Relaxed surfaces of LuCoSi (Pnma)

Miller indices refer to the conventional cell with roughly a = 6.7 Å, b = 4.1 Å, c = 6.9 Å. A slab's termination, or an adsorbate's site, needn't be the most stable one. Unless it was free, the lattice is the bulk crystal's, which may come from another functional.

A (101) slab (12 Co, 12 Lu and 12 Si atoms, net moment 0.8 μB), relaxed in r2SCAN:
36
Lattice="4.096 0 0 0 9.5931 0 0 0 27.88" pbc="T T F"
Lu 1.024 1.364 7.671
Lu 3.072 6.34 7.744
Si 1.024 4.236 7.819
Co 3.072 9.186 8.403
Si 1.024 8.164 8.621
Co 3.072 3.745 8.707
Co 1.024 5.86 9.52
Si 3.072 1.475 9.624
Co 1.024 0.397 10.209
Lu 1.024 3.206 10.595
Si 3.072 5.186 10.562
Lu 3.072 8.093 10.694
Lu 1.024 6.065 12.398
Lu 3.072 1.392 12.548
Si 1.024 9.001 12.492
Co 3.072 4.234 12.867
Si 1.024 3.187 13.498
Co 3.072 8.364 13.518
Co 1.024 0.882 14.362
Si 3.072 6.06 14.382
Co 1.024 5.012 15.013
Lu 1.024 7.854 15.332
Si 3.072 0.245 15.388
Lu 3.072 3.181 15.482
Lu 1.024 1.153 17.186
Si 1.024 4.06 17.318
Lu 3.072 6.041 17.285
Co 3.072 8.85 17.671
Si 1.024 7.771 18.256
Co 3.072 3.387 18.36
Co 1.024 5.501 19.173
Si 3.072 1.083 19.259
Co 1.024 0.06 19.477
Lu 1.024 2.907 20.136
Si 3.072 5.01 20.061
Lu 3.072 7.882 20.209

A (201) slab (16 Co, 16 Lu and 16 Si atoms, net moment 0.8 μB), relaxed in r2SCAN:
48
Lattice="4.096 0 0 0 15.3317 0 0 0 27.2456" pbc="T T F"
Si 1.024 1.454 7.756
Lu 3.072 3.53 8.285
Lu 3.072 10.915 8.536
Si 3.072 13.734 8.472
Co 3.072 0.854 8.553
Co 1.024 12.562 9.074
Lu 1.024 7.895 9.544
Si 1.024 4.95 9.712
Co 3.072 6.001 9.799
Co 1.024 2.497 9.854
Lu 1.024 14.984 9.99
Si 1.024 10.715 10.55
Si 3.072 1.555 10.681
Co 3.072 9.886 11.327
Lu 3.072 12.663 11.271
Si 3.072 7.45 11.509
Lu 3.072 4.293 11.675
Co 1.024 6.242 11.773
Co 3.072 15.291 12.55
Lu 1.024 1.869 12.641
Si 1.024 14.111 12.74
Co 1.024 11.618 12.82
Lu 1.024 8.819 12.939
Si 3.072 10.691 13.579
Si 1.024 4.64 13.666
Lu 3.072 6.513 14.307
Co 3.072 3.714 14.426
Si 3.072 1.221 14.505
Lu 3.072 13.463 14.605
Co 1.024 0.041 14.696
Co 3.072 9.089 15.473
Lu 1.024 11.038 15.571
Si 1.024 7.882 15.737
Co 1.024 5.446 15.919
Lu 1.024 2.668 15.974
Si 1.024 13.777 16.564
Si 3.072 4.617 16.696
Lu 3.072 0.348 17.256
Co 1.024 9.331 17.447
Co 3.072 12.835 17.391
Si 3.072 10.381 17.533
Lu 3.072 7.437 17.702
Co 3.072 2.77 18.171
Lu 1.024 4.416 18.709
Co 1.024 14.478 18.692
Si 1.024 1.597 18.774
Lu 1.024 11.802 18.961
Si 3.072 13.878 19.489

A (102) slab (16 Co, 16 Lu and 16 Si atoms, net moment 0.6 μB), relaxed in r2SCAN with the first 20 atoms held:
48
Lattice="4.096 0 0 0 15.0027 0 0 0 28.0928" pbc="T T F"
Lu 1.024 0.893 11.547
Co 3.072 3.415 11.857
Co 1.024 5.675 11.997
Lu 3.072 8.197 12.307
Co 3.072 14.294 12.576
Si 3.072 5.396 13.169
Lu 3.072 11.505 13.16
Si 3.072 1.505 13.439
Si 1.024 13.498 13.48
Lu 1.024 3.497 13.759
Si 1.024 9.607 13.75
Co 1.024 0.709 14.343
Lu 1.024 6.806 14.612
Co 3.072 9.327 14.922
Co 1.024 11.588 15.062
Lu 3.072 14.109 15.372
Co 3.072 5.204 15.641
Lu 3.072 2.415 16.225
Si 3.072 11.308 16.234
Si 3.072 7.417 16.504
Si 1.024 12.685 7.892
Lu 1.024 9.876 8.524
Co 3.072 12.649 8.774
Co 1.024 14.61 9.099
Lu 3.072 2.144 9.289
Co 3.072 8.516 9.805
Lu 3.072 5.651 10.104
Si 3.072 14.456 10.14
Si 3.072 10.701 10.312
Si 1.024 7.607 10.351
Si 1.024 3.667 10.671
Lu 1.024 12.594 10.799
Co 1.024 9.839 11.228
Si 1.024 4.433 16.584
Si 1.024 0.527 16.815
Lu 1.024 9.395 16.797
Co 1.024 6.655 17.434
Lu 1.024 12.745 17.631
Co 3.072 0.172 18.029
Co 1.024 2.476 18.134
Lu 3.072 4.942 18.458
Co 3.072 11.106 18.799
Si 3.072 2.229 19.164
Lu 3.072 8.247 19.204
Si 1.024 10.285 19.45
Si 3.072 13.324 19.565
Lu 1.024 0.331 19.865
Co 1.024 12.399 20.179
